Relaxed structures from a DFT study of these cases:
- the reaction O-H* + RuO4 → O-RuO3(OH)* on amorphous HfO2 with 6.7 OH per nm²
- RuO4 adsorbed on amorphous HfO2 with 6.7 OH per nm²

They can include metastable forms and reference structures, such as a clean host or a free molecule. Learned potentials proposed many of the starting structures, and made any amorphous part.

A slab (H14Hf28O67Ru), relaxed in r2SCAN+rVV10 with the first 49 atoms held:
110
Lattice="11.0452 0 0 -0.3012 10.8186 0 0 0 30" pbc="T T F"
H 3.936 6.808 6
O 4.146 7.474 6.655
H 0.503 1.544 7.021
H 2.618 3.776 7.006
O 1.034 0.885 7.479
O 1.971 3.436 7.627
H 6.892 8.544 7.691
O 1.544 9.102 7.87
O 9.528 8.735 8.066
Hf 3.057 7.979 8.209
H 4.377 10.627 8.22
O 2.018 6.307 8.3
O 4.565 9.685 8.312
O 6.901 8.256 8.61
Hf -0.088 9.996 8.558
O 10.165 4.413 8.75
Hf 2.333 1.742 8.914
O 4.261 1.958 8.916
Hf 1.026 4.792 8.981
H 6.879 6.044 8.958
O 9.872 0.572 9.287
O 6.962 5.309 9.578
O 7.57 2.533 9.751
Hf 8.725 8.243 9.782
O 1.72 0.124 9.932
Hf 5.617 9.168 10.042
O 1.548 3.061 10.13
Hf 8.717 4.309 10.109
O 3.958 7.954 10.117
Hf 5.618 2.347 10.356
O 9.403 6.454 10.39
O 10.53 9.066 10.431
O 5.564 0.263 10.567
Hf 8.797 1.012 10.78
O 7.66 9.826 10.836
O 0.983 5.385 10.872
O 5.046 4.194 10.951
O 6.887 7.56 10.973
O 9.74 2.813 11.216
Hf 6.206 5.764 11.69
O 1.466 8.172 11.661
Hf 0.732 10.249 11.7
Hf -0.152 6.857 11.828
Hf 0.517 3.438 11.92
O 7.726 4.499 11.956
O 4.279 2.08 12.061
O 6.846 1.814 12.203
Hf 3.387 7.977 12.179
O 5.192 9.052 12.168
O 9.958 0.161 12.258
O 0.981 1.476 12.331
O 4.176 6.113 12.331
O 2.792 10.169 12.54
Hf 5.165 0.301 12.636
O 10.297 5.038 12.592
Hf 4.026 4.002 12.766
O 9.403 8.087 12.793
Hf 7.384 8.712 12.754
O 2.087 3.874 13.159
O 6.735 6.897 13.474
O 6.683 10.462 13.519
Hf 7.475 3.117 13.621
O 5.771 4.239 13.611
O 0.443 9.896 13.724
O 0.385 6.87 13.923
Hf 10.786 1.066 13.972
O -0.077 3.151 14.218
O 3.012 8.107 14.243
O 8.855 1.71 14.254
O 4.398 0.18 14.508
Hf 10.217 5.143 14.576
Hf 2.242 10.083 14.746
O 8.275 4.687 14.8
Hf 10.159 8.568 14.759
O 7.965 8.781 14.85
H 5.797 4.855 14.929
O 1.57 1.231 15.039
O 3.201 5.199 15.017
O 6.56 1.86 15.117
Hf 7.907 0.146 15.197
Hf 1.861 3.33 15.16
O 3.893 2.86 15.304
Hf 7.408 6.69 15.375
Hf 1.93 6.794 15.379
O 9.676 10.526 15.404
O 9.446 6.816 15.612
O 0.742 5.044 15.815
O 5.881 5.299 15.847
O 0.985 8.612 15.864
Hf 4.907 1.307 16.092
O 6.094 10.585 16.615
O 3.071 10.687 16.695
Hf 4.187 4.662 16.807
O 6.585 7.665 16.922
H 6.004 9.641 16.854
O 2.348 3.578 17.246
O 2.956 6.451 17.17
O 8.782 0.933 17.329
H 2.416 10.799 17.392
O 0.545 0.467 17.541
H 6.012 7.155 17.516
O 5.047 2.794 17.61
O 9.539 9.105 17.626
H 1.677 4.138 17.653
Ru 9.741 10.751 17.944
H 3.155 6.911 17.989
H 5.556 2.805 18.422
O 4.909 5.531 18.487
H 5.625 5.195 19.028
O 9.937 0.103 19.614

A slab (H14Hf28O67Ru), relaxed in r2SCAN+rVV10 with the first 49 atoms held:
110
Lattice="11.0452 0 0 -0.3012 10.8186 0 0 0 30" pbc="T T F"
H 3.936 6.808 6
O 4.146 7.474 6.655
H 0.503 1.544 7.021
H 2.618 3.776 7.006
O 1.034 0.885 7.479
O 1.971 3.436 7.627
H 6.892 8.544 7.691
O 1.544 9.102 7.87
O 9.528 8.735 8.066
Hf 3.057 7.979 8.209
H 4.377 10.627 8.22
O 2.018 6.307 8.3
O 4.565 9.685 8.312
O 6.901 8.256 8.61
Hf -0.088 9.996 8.558
O 10.165 4.413 8.75
Hf 2.333 1.742 8.914
O 4.261 1.958 8.916
Hf 1.026 4.792 8.981
H 6.879 6.044 8.958
O 9.872 0.572 9.287
O 6.962 5.309 9.578
O 7.57 2.533 9.751
Hf 8.725 8.243 9.782
O 1.72 0.124 9.932
Hf 5.617 9.168 10.042
O 1.548 3.061 10.13
Hf 8.717 4.309 10.109
O 3.958 7.954 10.117
Hf 5.618 2.347 10.356
O 9.403 6.454 10.39
O 10.53 9.066 10.431
O 5.564 0.263 10.567
Hf 8.797 1.012 10.78
O 7.66 9.826 10.836
O 0.983 5.385 10.872
O 5.046 4.194 10.951
O 6.887 7.56 10.973
O 9.74 2.813 11.216
Hf 6.206 5.764 11.69
O 1.466 8.172 11.661
Hf 0.732 10.249 11.7
Hf -0.152 6.857 11.828
Hf 0.517 3.438 11.92
O 7.726 4.499 11.956
O 4.279 2.08 12.061
O 6.846 1.814 12.203
Hf 3.387 7.977 12.179
O 5.192 9.052 12.168
O 9.954 0.173 12.261
O 0.979 1.46 12.33
O 4.174 6.11 12.333
O 2.791 10.162 12.538
Hf 5.169 0.304 12.641
O 10.284 5.045 12.574
Hf 4.019 4.005 12.767
O 9.397 8.096 12.79
Hf 7.376 8.706 12.758
O 2.09 3.842 13.171
O 6.729 6.887 13.473
O 6.688 10.462 13.524
Hf 7.468 3.109 13.63
O 5.763 4.22 13.621
O 0.438 9.892 13.719
O 0.384 6.864 13.91
Hf 10.769 1.061 13.977
O -0.082 3.158 14.136
O 3.016 8.099 14.24
O 8.847 1.712 14.302
O 4.387 0.179 14.509
Hf 10.213 5.142 14.559
Hf 2.24 10.061 14.739
O 8.274 4.683 14.801
Hf 10.157 8.577 14.75
H 5.795 4.852 14.929
O 7.945 8.761 14.855
O 1.566 1.208 15.028
O 3.197 5.185 15.011
O 6.541 1.846 15.118
Hf 7.904 0.116 15.219
Hf 1.833 3.31 15.187
O 3.862 2.844 15.344
Hf 7.41 6.686 15.379
Hf 1.928 6.784 15.371
O 9.651 10.51 15.392
O 9.451 6.82 15.611
O 0.735 5.045 15.798
O 5.88 5.298 15.846
O 0.982 8.598 15.852
Hf 4.901 1.291 16.1
O 6.083 10.566 16.626
O 10.898 2.472 16.684
O 3.064 10.651 16.69
Hf 4.186 4.654 16.804
O 6.607 7.64 16.948
H 6.002 9.626 16.883
O 2.963 6.453 17.158
O 2.349 3.607 17.273
O 8.633 1.041 17.374
H 2.452 10.653 17.432
H 6.034 7.125 17.536
O 5.046 2.784 17.617
H 1.676 4.177 17.664
Ru 10.231 1.43 17.845
O 0.162 0.072 18.021
H 3.16 6.911 17.978
H 5.541 2.802 18.437
O 4.908 5.519 18.489
H 5.61 5.174 19.042
O 10.18 2.24 19.318

A slab (H14Hf28O67Ru), relaxed in r2SCAN+rVV10 with the first 49 atoms held:
110
Lattice="11.0452 0 0 -0.3012 10.8186 0 0 0 30" pbc="T T F"
H 3.936 6.808 6
O 4.146 7.474 6.655
H 0.503 1.544 7.021
H 2.618 3.776 7.006
O 1.034 0.885 7.479
O 1.971 3.436 7.627
H 6.892 8.544 7.691
O 1.544 9.102 7.87
O 9.528 8.735 8.066
Hf 3.057 7.979 8.209
H 4.377 10.627 8.22
O 2.018 6.307 8.3
O 4.565 9.685 8.312
O 6.901 8.256 8.61
Hf -0.088 9.996 8.558
O 10.165 4.413 8.75
Hf 2.333 1.742 8.914
O 4.261 1.958 8.916
Hf 1.026 4.792 8.981
H 6.879 6.044 8.958
O 9.872 0.572 9.287
O 6.962 5.309 9.578
O 7.57 2.533 9.751
Hf 8.725 8.243 9.782
O 1.72 0.124 9.932
Hf 5.617 9.168 10.042
O 1.548 3.061 10.13
Hf 8.717 4.309 10.109
O 3.958 7.954 10.117
Hf 5.618 2.347 10.356
O 9.403 6.454 10.39
O 10.53 9.066 10.431
O 5.564 0.263 10.567
Hf 8.797 1.012 10.78
O 7.66 9.826 10.836
O 0.983 5.385 10.872
O 5.046 4.194 10.951
O 6.887 7.56 10.973
O 9.74 2.813 11.216
Hf 6.206 5.764 11.69
O 1.466 8.172 11.661
Hf 0.732 10.249 11.7
Hf -0.152 6.857 11.828
Hf 0.517 3.438 11.92
O 7.726 4.499 11.956
O 4.279 2.08 12.061
O 6.846 1.814 12.203
Hf 3.387 7.977 12.179
O 5.192 9.052 12.168
O 9.953 0.173 12.262
O 0.98 1.46 12.33
O 4.175 6.111 12.333
O 2.792 10.162 12.538
Hf 5.168 0.304 12.641
O 10.284 5.046 12.574
Hf 4.02 4.004 12.768
O 9.398 8.096 12.79
Hf 7.376 8.706 12.757
O 2.09 3.847 13.169
O 6.73 6.888 13.473
O 6.688 10.462 13.524
Hf 7.469 3.109 13.629
O 5.765 4.223 13.62
O 0.438 9.893 13.719
O 0.383 6.865 13.911
Hf 10.768 1.061 13.977
O -0.081 3.158 14.135
O 3.016 8.1 14.241
O 8.847 1.712 14.304
O 4.386 0.178 14.508
Hf 10.213 5.143 14.559
Hf 10.156 8.577 14.75
Hf 2.24 10.061 14.739
O 8.274 4.684 14.801
H 5.797 4.849 14.93
O 7.946 8.762 14.854
O 1.565 1.21 15.029
O 3.199 5.191 15.012
O 6.541 1.849 15.118
Hf 7.903 0.117 15.219
Hf 1.834 3.309 15.182
O 3.866 2.847 15.33
Hf 7.409 6.686 15.378
Hf 1.926 6.785 15.371
O 9.651 10.51 15.391
O 9.45 6.821 15.612
O 0.735 5.044 15.797
O 5.881 5.294 15.847
O 0.981 8.6 15.852
Hf 4.9 1.294 16.097
O 6.078 10.568 16.622
O 10.886 2.466 16.685
O 3.062 10.655 16.69
Hf 4.183 4.657 16.803
O 6.597 7.645 16.94
H 5.995 9.628 16.878
O 2.953 6.448 17.164
O 2.346 3.606 17.268
O 8.641 1.007 17.39
H 2.444 10.664 17.428
H 6.021 7.131 17.527
O 5.033 2.784 17.616
H 1.672 4.181 17.647
Ru 10.24 1.409 17.846
O 0.189 0.061 17.998
H 3.149 6.909 17.983
H 5.445 2.789 18.481
O 4.912 5.522 18.484
H 5.649 5.19 18.999
O 10.197 2.208 19.325

A slab (H14Hf28O67Ru), relaxed in r2SCAN+rVV10 with the first 49 atoms held:
110
Lattice="11.0452 0 0 -0.3012 10.8186 0 0 0 30" pbc="T T F"
H 3.936 6.808 6
O 4.146 7.474 6.655
H 0.503 1.544 7.021
H 2.618 3.776 7.006
O 1.034 0.885 7.479
O 1.971 3.436 7.627
H 6.892 8.544 7.691
O 1.544 9.102 7.87
O 9.528 8.735 8.066
Hf 3.057 7.979 8.209
H 4.377 10.627 8.22
O 2.018 6.307 8.3
O 4.565 9.685 8.312
O 6.901 8.256 8.61
Hf -0.088 9.996 8.558
O 10.165 4.413 8.75
Hf 2.333 1.742 8.914
O 4.261 1.958 8.916
Hf 1.026 4.792 8.981
H 6.879 6.044 8.958
O 9.872 0.572 9.287
O 6.962 5.309 9.578
O 7.57 2.533 9.751
Hf 8.725 8.243 9.782
O 1.72 0.124 9.932
Hf 5.617 9.168 10.042
O 1.548 3.061 10.13
Hf 8.717 4.309 10.109
O 3.958 7.954 10.117
Hf 5.618 2.347 10.356
O 9.403 6.454 10.39
O 10.53 9.066 10.431
O 5.564 0.263 10.567
Hf 8.797 1.012 10.78
O 7.66 9.826 10.836
O 0.983 5.385 10.872
O 5.046 4.194 10.951
O 6.887 7.56 10.973
O 9.74 2.813 11.216
Hf 6.206 5.764 11.69
O 1.466 8.172 11.661
Hf 0.732 10.249 11.7
Hf -0.152 6.857 11.828
Hf 0.517 3.438 11.92
O 7.726 4.499 11.956
O 4.279 2.08 12.061
O 6.846 1.814 12.203
Hf 3.387 7.977 12.179
O 5.192 9.052 12.168
O 9.977 0.174 12.251
O 0.989 1.487 12.341
O 4.176 6.121 12.346
O 2.784 10.182 12.547
Hf 5.176 0.302 12.637
O 10.301 5.043 12.613
Hf 4.034 3.956 12.829
O 9.412 8.102 12.799
Hf 7.383 8.713 12.754
O 2.062 3.976 13.168
O 6.747 6.912 13.476
O 6.706 10.476 13.512
Hf 7.49 3.147 13.583
O 5.81 4.313 13.599
O 0.443 9.904 13.724
O 0.395 6.87 13.933
Hf 10.782 1.061 13.989
O 8.859 1.74 14.249
O -0.066 3.151 14.224
O 3.011 8.111 14.245
O 4.451 0.091 14.519
Hf 10.247 5.158 14.604
Hf 2.252 10.085 14.744
O 8.29 4.725 14.762
Hf 10.158 8.611 14.756
O 3.872 2.805 14.863
H 5.835 4.891 14.905
O 7.957 8.787 14.853
O 1.583 1.215 15.024
O 6.533 1.906 15.044
Hf 1.872 3.313 15.132
O 3.245 5.255 15.095
Hf 7.9 0.17 15.199
Hf 7.448 6.737 15.382
Hf 1.922 6.825 15.381
O 9.636 10.538 15.397
O 9.485 6.848 15.63
O 0.794 5.02 15.838
O 5.928 5.338 15.838
O 0.994 8.641 15.864
Hf 4.841 1.428 15.971
O 6.089 10.744 16.633
O 3.067 10.792 16.689
Hf 4.246 4.876 16.85
H 5.936 9.829 16.926
O 6.67 7.668 16.964
O 8.535 1.578 17.11
O 0.184 2.302 17.069
O 2.698 3.409 17.149
O 9.304 4.239 17.202
O 2.933 6.569 17.208
H 2.72 0.102 17.387
O 5.279 3.022 17.383
H 6.233 3.162 17.37
H 6.122 7.185 17.601
Ru 9.701 2.676 17.706
H 2.05 3.572 17.84
H 3.071 7.072 18.014
O 4.94 5.75 18.53
H 5.572 5.294 19.09
O 9.737 2.601 19.387

A slab (H14Hf28O67Ru), relaxed in r2SCAN+rVV10 with the first 49 atoms held:
110
Lattice="11.0452 0 0 -0.3012 10.8186 0 0 0 30" pbc="T T F"
H 3.936 6.808 6
O 4.146 7.474 6.655
H 0.503 1.544 7.021
H 2.618 3.776 7.006
O 1.034 0.885 7.479
O 1.971 3.436 7.627
H 6.892 8.544 7.691
O 1.544 9.102 7.87
O 9.528 8.735 8.066
Hf 3.057 7.979 8.209
H 4.377 10.627 8.22
O 2.018 6.307 8.3
O 4.565 9.685 8.312
O 6.901 8.256 8.61
Hf -0.088 9.996 8.558
O 10.165 4.413 8.75
Hf 2.333 1.742 8.914
O 4.261 1.958 8.916
Hf 1.026 4.792 8.981
H 6.879 6.044 8.958
O 9.872 0.572 9.287
O 6.962 5.309 9.578
O 7.57 2.533 9.751
Hf 8.725 8.243 9.782
O 1.72 0.124 9.932
Hf 5.617 9.168 10.042
O 1.548 3.061 10.13
Hf 8.717 4.309 10.109
O 3.958 7.954 10.117
Hf 5.618 2.347 10.356
O 9.403 6.454 10.39
O 10.53 9.066 10.431
O 5.564 0.263 10.567
Hf 8.797 1.012 10.78
O 7.66 9.826 10.836
O 0.983 5.385 10.872
O 5.046 4.194 10.951
O 6.887 7.56 10.973
O 9.74 2.813 11.216
Hf 6.206 5.764 11.69
O 1.466 8.172 11.661
Hf 0.732 10.249 11.7
Hf -0.152 6.857 11.828
Hf 0.517 3.438 11.92
O 7.726 4.499 11.956
O 4.279 2.08 12.061
O 6.846 1.814 12.203
Hf 3.387 7.977 12.179
O 5.192 9.052 12.168
O 9.975 0.165 12.251
O 0.982 1.478 12.339
O 4.175 6.115 12.329
O 2.798 10.177 12.549
Hf 5.158 0.3 12.637
O 10.293 5.036 12.586
Hf 4.021 4.005 12.761
O 9.409 8.1 12.787
Hf 7.382 8.689 12.756
O 2.086 3.863 13.16
O 6.755 6.873 13.486
O 6.691 10.456 13.494
Hf 7.476 3.125 13.607
O 5.766 4.244 13.603
O 0.453 9.909 13.728
O 0.396 6.866 13.91
Hf 10.791 1.067 13.993
O 8.856 1.718 14.226
O -0.075 3.157 14.227
O 3.015 8.108 14.242
O 4.429 0.157 14.53
Hf 10.223 5.158 14.568
Hf 10.157 8.605 14.747
O 8.282 4.691 14.798
O 7.948 8.771 14.842
Hf 2.25 10.085 14.76
H 5.765 4.894 14.898
O 3.181 5.191 15.015
Hf 7.915 0.14 15.146
O 1.571 1.229 15.07
O 6.557 1.869 15.084
Hf 1.856 3.332 15.17
O 3.894 2.859 15.32
Hf 7.413 6.703 15.422
Hf 1.926 6.802 15.377
O 9.631 10.53 15.393
O 9.467 6.849 15.595
O 0.725 5.049 15.831
O 5.846 5.328 15.822
O 0.99 8.622 15.858
Hf 4.93 1.322 16.093
O 3.113 10.679 16.708
O 6.242 10.702 16.706
Hf 4.181 4.663 16.809
O 6.532 7.752 16.895
O 8.733 2.806 17.013
H 6.147 9.761 16.965
O 2.968 6.462 17.162
O 2.343 3.584 17.254
O 8.097 5.431 17.503
H 6.005 7.24 17.526
H 2.514 10.729 17.458
O 5.07 2.807 17.606
H 1.671 4.137 17.67
H 3.154 6.91 17.99
Ru 8.555 3.966 18.223
H 5.559 2.835 18.432
O 4.903 5.505 18.501
O 10.024 4.167 19.019
H 5.507 5.098 19.126
O 7.354 3.498 19.324

A slab (H14Hf28O67Ru), relaxed in r2SCAN+rVV10 with the first 49 atoms held:
110
Lattice="11.0452 0 0 -0.3012 10.8186 0 0 0 30" pbc="T T F"
H 3.936 6.808 6
O 4.146 7.474 6.655
H 0.503 1.544 7.021
H 2.618 3.776 7.006
O 1.034 0.885 7.479
O 1.971 3.436 7.627
H 6.892 8.544 7.691
O 1.544 9.102 7.87
O 9.528 8.735 8.066
Hf 3.057 7.979 8.209
H 4.377 10.627 8.22
O 2.018 6.307 8.3
O 4.565 9.685 8.312
O 6.901 8.256 8.61
Hf -0.088 9.996 8.558
O 10.165 4.413 8.75
Hf 2.333 1.742 8.914
O 4.261 1.958 8.916
Hf 1.026 4.792 8.981
H 6.879 6.044 8.958
O 9.872 0.572 9.287
O 6.962 5.309 9.578
O 7.57 2.533 9.751
Hf 8.725 8.243 9.782
O 1.72 0.124 9.932
Hf 5.617 9.168 10.042
O 1.548 3.061 10.13
Hf 8.717 4.309 10.109
O 3.958 7.954 10.117
Hf 5.618 2.347 10.356
O 9.403 6.454 10.39
O 10.53 9.066 10.431
O 5.564 0.263 10.567
Hf 8.797 1.012 10.78
O 7.66 9.826 10.836
O 0.983 5.385 10.872
O 5.046 4.194 10.951
O 6.887 7.56 10.973
O 9.74 2.813 11.216
Hf 6.206 5.764 11.69
O 1.466 8.172 11.661
Hf 0.732 10.249 11.7
Hf -0.152 6.857 11.828
Hf 0.517 3.438 11.92
O 7.726 4.499 11.956
O 4.279 2.08 12.061
O 6.846 1.814 12.203
Hf 3.387 7.977 12.179
O 5.192 9.052 12.168
O 9.979 0.172 12.248
O 0.978 1.471 12.343
O 4.172 6.111 12.324
O 2.794 10.174 12.539
Hf 5.165 0.302 12.639
O 10.308 5.036 12.611
Hf 4.026 4.008 12.769
O 9.402 8.096 12.79
Hf 7.374 8.704 12.759
O 2.09 3.854 13.154
O 6.718 6.893 13.47
O 6.694 10.466 13.519
Hf 7.477 3.115 13.611
O 5.773 4.232 13.61
O 0.452 9.897 13.724
O 0.387 6.87 13.92
Hf 10.791 1.056 14.004
O -0.065 3.147 14.231
O 3.034 8.114 14.235
O 8.861 1.717 14.259
O 4.408 0.171 14.515
Hf 10.227 5.136 14.604
O 8.258 4.718 14.745
Hf 10.164 8.572 14.75
O 7.946 8.755 14.848
Hf 2.246 10.077 14.752
H 5.817 4.842 14.929
O 3.235 5.191 14.994
O 1.562 1.22 15.076
O 6.566 1.867 15.121
Hf 7.925 0.128 15.202
Hf 1.875 3.322 15.16
O 3.895 2.842 15.304
Hf 7.412 6.695 15.374
Hf 1.955 6.797 15.366
O 9.648 10.497 15.374
O 9.456 6.821 15.63
O 0.8 5.065 15.79
O 5.906 5.278 15.85
O 1.003 8.606 15.853
Hf 4.921 1.301 16.096
O 6.136 10.597 16.648
O 3.094 10.662 16.699
Hf 4.203 4.654 16.799
O 9.691 3.875 16.869
O 6.597 7.64 16.94
H 6.04 9.657 16.9
O 8.639 1.34 17.183
O 2.354 3.582 17.244
O 2.983 6.451 17.155
H 2.494 10.699 17.448
H 6.035 7.12 17.535
O 5.051 2.788 17.609
H 1.693 4.158 17.646
Ru 9.04 2.786 17.987
H 3.192 6.911 17.971
H 5.676 2.867 18.334
O 4.937 5.521 18.473
O 7.66 3.449 18.712
H 5.651 5.159 19.001
O 10.194 2.467 19.17

A slab (H14Hf28O63), relaxed in r2SCAN+rVV10 with the first 49 atoms held:
105
Lattice="11.0452 0 0 -0.3012 10.8186 0 0 0 30" pbc="T T F"
H 3.936 6.808 6
O 4.146 7.474 6.655
H 0.503 1.544 7.021
H 2.618 3.776 7.006
O 1.034 0.885 7.479
O 1.971 3.436 7.627
H 6.892 8.544 7.691
O 1.544 9.102 7.87
O 9.528 8.735 8.066
Hf 3.057 7.979 8.209
H 4.377 10.627 8.22
O 2.018 6.307 8.3
O 4.565 9.685 8.312
O 6.901 8.256 8.61
Hf -0.088 9.996 8.558
O 10.165 4.413 8.75
Hf 2.333 1.742 8.914
O 4.261 1.958 8.916
Hf 1.026 4.792 8.981
H 6.879 6.044 8.958
O 9.872 0.572 9.287
O 6.962 5.309 9.578
O 7.57 2.533 9.751
Hf 8.725 8.243 9.782
O 1.72 0.124 9.932
Hf 5.617 9.168 10.042
O 1.548 3.061 10.13
Hf 8.717 4.309 10.109
O 3.958 7.954 10.117
Hf 5.618 2.347 10.356
O 9.403 6.454 10.39
O 10.53 9.066 10.431
O 5.564 0.263 10.567
Hf 8.797 1.012 10.78
O 7.66 9.826 10.836
O 0.983 5.385 10.872
O 5.046 4.194 10.951
O 6.887 7.56 10.973
O 9.74 2.813 11.216
Hf 6.206 5.764 11.69
O 1.466 8.172 11.661
Hf 0.732 10.249 11.7
Hf -0.152 6.857 11.828
Hf 0.517 3.438 11.92
O 7.726 4.499 11.956
O 4.279 2.08 12.061
O 6.846 1.814 12.203
Hf 3.387 7.977 12.179
O 5.192 9.052 12.168
O 9.957 0.164 12.262
O 0.98 1.478 12.338
O 4.173 6.113 12.328
O 2.797 10.178 12.55
Hf 5.154 0.3 12.635
O 10.298 5.038 12.594
Hf 7.383 8.697 12.744
Hf 4.027 4.005 12.767
O 9.406 8.091 12.791
O 2.089 3.873 13.16
O 6.733 6.885 13.467
O 6.69 10.459 13.487
Hf 7.482 3.125 13.61
O 5.774 4.243 13.609
O 0.45 9.904 13.728
O 0.39 6.871 13.918
Hf 10.79 1.063 13.99
O -0.071 3.154 14.228
O 3.018 8.109 14.241
O 8.86 1.724 14.26
O 4.433 0.149 14.532
Hf 10.225 5.152 14.579
O 8.282 4.698 14.801
Hf 10.157 8.594 14.752
O 7.941 8.763 14.835
Hf 2.248 10.083 14.76
H 5.798 4.864 14.925
O 3.204 5.201 15.015
Hf 7.913 0.128 15.14
O 1.573 1.225 15.07
O 6.564 1.865 15.091
Hf 1.863 3.327 15.161
O 3.904 2.859 15.298
Hf 7.419 6.693 15.377
Hf 1.93 6.801 15.374
O 9.629 10.519 15.393
O 9.46 6.838 15.618
O 0.748 5.048 15.818
O 5.882 5.306 15.845
O 0.995 8.62 15.859
Hf 4.93 1.326 16.085
O 3.115 10.68 16.709
O 6.248 10.703 16.711
Hf 4.188 4.675 16.803
O 6.64 7.642 16.956
H 6.153 9.776 17.001
O 2.352 3.587 17.245
O 2.957 6.456 17.169
H 6.052 7.14 17.541
H 2.512 10.737 17.455
O 5.045 2.804 17.611
H 1.68 4.16 17.632
H 3.16 6.917 17.986
H 5.452 2.804 18.478
O 4.907 5.536 18.49
H 5.639 5.203 19.012

A slab (H14Hf28O67Ru), relaxed in r2SCAN+rVV10 with the first 49 atoms held:
110
Lattice="11.0452 0 0 -0.3012 10.8186 0 0 0 30" pbc="T T F"
H 3.936 6.808 6
O 4.147 7.473 6.655
H 0.503 1.544 7.021
H 2.618 3.776 7.005
O 1.034 0.885 7.479
O 1.971 3.436 7.627
H 6.892 8.544 7.691
O 1.544 9.102 7.87
O 9.528 8.735 8.066
Hf 3.057 7.979 8.209
H 4.377 10.627 8.22
O 2.018 6.307 8.3
O 4.565 9.685 8.312
O 6.901 8.257 8.61
Hf -0.088 9.996 8.559
O 10.165 4.413 8.75
Hf 2.333 1.742 8.914
O 4.261 1.958 8.916
Hf 1.026 4.792 8.981
H 6.879 6.044 8.958
O 9.872 0.572 9.287
O 6.962 5.309 9.578
O 7.571 2.533 9.751
Hf 8.725 8.243 9.782
O 1.72 0.124 9.932
Hf 5.617 9.168 10.042
O 1.548 3.061 10.13
Hf 8.717 4.309 10.109
O 3.958 7.954 10.117
Hf 5.618 2.347 10.356
O 9.403 6.454 10.389
O 10.53 9.066 10.431
O 5.564 0.263 10.567
Hf 8.797 1.012 10.78
O 7.66 9.826 10.836
O 0.983 5.385 10.872
O 5.046 4.194 10.951
O 6.887 7.56 10.973
O 9.74 2.813 11.216
Hf 6.206 5.764 11.69
O 1.466 8.172 11.661
Hf 0.733 10.249 11.7
Hf -0.152 6.857 11.828
Hf 0.517 3.438 11.92
O 7.726 4.499 11.956
O 4.279 2.079 12.061
O 6.846 1.814 12.203
Hf 3.387 7.977 12.179
O 5.192 9.052 12.168
O 9.975 0.173 12.252
O 0.986 1.484 12.34
O 4.177 6.119 12.345
O 2.783 10.18 12.546
Hf 5.178 0.302 12.636
O 10.298 5.044 12.606
Hf 4.034 3.958 12.828
O 9.41 8.102 12.798
Hf 7.383 8.711 12.755
O 2.064 3.969 13.169
O 6.748 6.908 13.477
O 6.707 10.475 13.512
Hf 7.492 3.145 13.586
O 5.81 4.306 13.6
O 0.442 9.903 13.723
O 0.394 6.871 13.929
Hf 10.782 1.061 13.991
O -0.067 3.153 14.21
O 3.01 8.111 14.244
O 8.859 1.738 14.256
O 4.448 0.096 14.515
Hf 10.246 5.159 14.596
Hf 2.252 10.083 14.742
O 8.295 4.716 14.77
Hf 10.157 8.609 14.756
O 3.87 2.81 14.891
H 5.836 4.883 14.906
O 7.956 8.783 14.853
O 1.582 1.214 15.024
O 6.536 1.904 15.051
Hf 1.867 3.313 15.137
O 3.24 5.255 15.087
Hf 7.901 0.165 15.201
Hf 7.446 6.73 15.383
Hf 1.919 6.824 15.381
O 9.636 10.535 15.396
O 9.484 6.846 15.628
O 0.785 5.023 15.836
O 5.928 5.33 15.838
O 0.992 8.639 15.863
Hf 4.846 1.42 15.977
O 6.086 10.729 16.629
O 3.068 10.786 16.688
Hf 4.24 4.866 16.844
H 5.937 9.813 16.918
O 0.142 2.358 16.984
O 6.663 7.664 16.961
O 8.533 1.531 17.14
O 2.669 3.43 17.161
O 2.929 6.561 17.206
O 9.202 4.218 17.302
H 2.724 0.088 17.39
O 5.261 3.01 17.398
H 6.214 3.152 17.412
H 6.115 7.178 17.597
Ru 9.684 2.653 17.718
H 2.009 3.653 17.824
H 3.074 7.061 18.012
O 4.938 5.744 18.52
H 5.569 5.288 19.082
O 9.819 2.518 19.389
